Relaxed surfaces of CuHg2GaTe4 (I-42m)

Miller indices refer to the conventional cell with roughly a = 6.4 Å, c = 12.8 Å. A slab's termination, or an adsorbate's site, needn't be the most stable one. Unless it was free, the lattice is the bulk crystal's, which may come from another functional.

A (001) slab (2 Cu, 2 Ga, 4 Hg and 8 Te atoms), relaxed in r2SCAN+rVV10 with the first 8 atoms held:
16
Lattice="6.2135 0 0 0 6.2135 0 0 0 25.5286" pbc="T T F"
Hg 3.107 0 10.302
Hg 0 3.107 10.302
Te 4.629 1.584 12.056
Te 1.584 4.629 12.056
Ga 0 0 13.473
Cu 3.107 3.107 13.473
Te 1.584 1.584 14.891
Te 4.629 4.629 14.891
Ga 3.107 3.107 6.458
Cu 0 0 8.202
Te 1.694 1.694 8.514
Te 4.519 4.519 8.514
Hg 3.107 0 16.689
Hg 0 3.107 16.689
Te 5.231 0.983 18.39
Te 0.983 5.231 18.39
